Relaxed structures from a DFT study of the aqueous cleavage of the Si-Cl bond of Si(OSiH3)2(OH)-Cl (a cluster model of SiO2 with leftover Cl) by water; 3 further explicit waters

They can include metastable forms and fragments. Learned potentials proposed many of the starting structures.

The reactants' complex (1 Cl, 15 H, 7 O and 3 Si atoms, singlet), relaxed in B3LYP-D4 in a continuum of water:
26
pbc="F F F"
O -1.433 0.788 1.024
Si -1.293 0.973 -0.578
O 0.247 1.012 -1.047
Si 1.627 1.775 -1.536
O -2.094 -0.215 -1.308
Si -2.119 -1.667 -2.096
Cl -2.181 2.759 -1.151
O 1.242 -1.995 0.385
O -1.157 -1.914 1.722
O 2.478 0.145 1.553
O 0.499 1.728 2.482
H 1.27 1.181 2.168
H 1.356 2.498 -2.802
H 2.062 2.736 -0.498
H 2.661 0.742 -1.753
H -0.73 -2.148 -2.286
H -2.884 -2.633 -1.276
H -2.779 -1.475 -3.407
H 0.346 -2.028 0.804
H 1.075 -1.827 -0.555
H -1.393 -0.978 1.542
H -1.898 -2.434 1.375
H 3.041 -0.223 2.251
H 2.052 -0.64 1.123
H -0.717 1.2 1.613
H 0.723 2.643 2.253

The products' complex (1 Cl, 15 H, 7 O and 3 Si atoms, singlet), relaxed in B3LYP-D4 in a continuum of water:
26
pbc="F F F"
O 1.838 -0.595 0.586
Si 0.626 0.391 1.017
O 1.049 1.108 2.4
Si 1.164 1.128 4.044
O -0.766 -0.42 1.141
Si -2.414 -0.406 1.233
Cl 1.352 -2.592 -1.693
O -1.563 -1.48 -1.921
O -0.632 0.822 -2.461
O 1.487 -0.084 -3.555
O 0.326 1.565 -0.111
H 1.695 -1.241 -0.154
H 2.359 0.361 4.467
H 1.29 2.538 4.475
H -0.054 0.522 4.634
H -2.975 0.483 0.19
H -2.898 -1.791 1.052
H -2.814 0.093 2.571
H -2.021 -1.897 -2.667
H -0.704 -1.964 -1.836
H -1.102 -0.081 -2.258
H 0.236 0.546 -2.952
H 1.586 -0.902 -3.007
H 2.282 0.444 -3.377
H 0.981 2.27 -0.244
H -0.327 1.18 -1.573

An intermediate (1 Cl, 15 H, 7 O and 3 Si atoms, singlet), relaxed in B3LYP-D4 in a continuum of water:
26
pbc="F F F"
O 1.008 1.465 0.217
Si 0.898 -0.172 -0.034
O 0.394 -1.166 1.155
Si 0.887 -2.037 2.465
O 1.365 -0.783 -1.473
Si 0.861 -1.789 -2.676
Cl 3.159 -0.348 0.75
O -1.245 1.638 -2.587
O -0.852 2.549 2.021
O -2.551 0.589 1.234
O -0.829 0.016 -0.594
H 1.887 1.753 0.509
H 1.849 -3.093 2.075
H 1.478 -1.162 3.502
H -0.336 -2.675 3.011
H 0.01 -1.046 -3.637
H 0.092 -2.923 -2.108
H 2.065 -2.297 -3.371
H -0.936 1.229 -3.412
H -0.717 2.448 -2.498
H -1.126 3.439 1.754
H -0.169 2.281 1.367
H -2.623 -0.089 1.924
H -2.037 1.333 1.642
H -1.538 0.184 0.123
H -0.995 0.656 -1.36
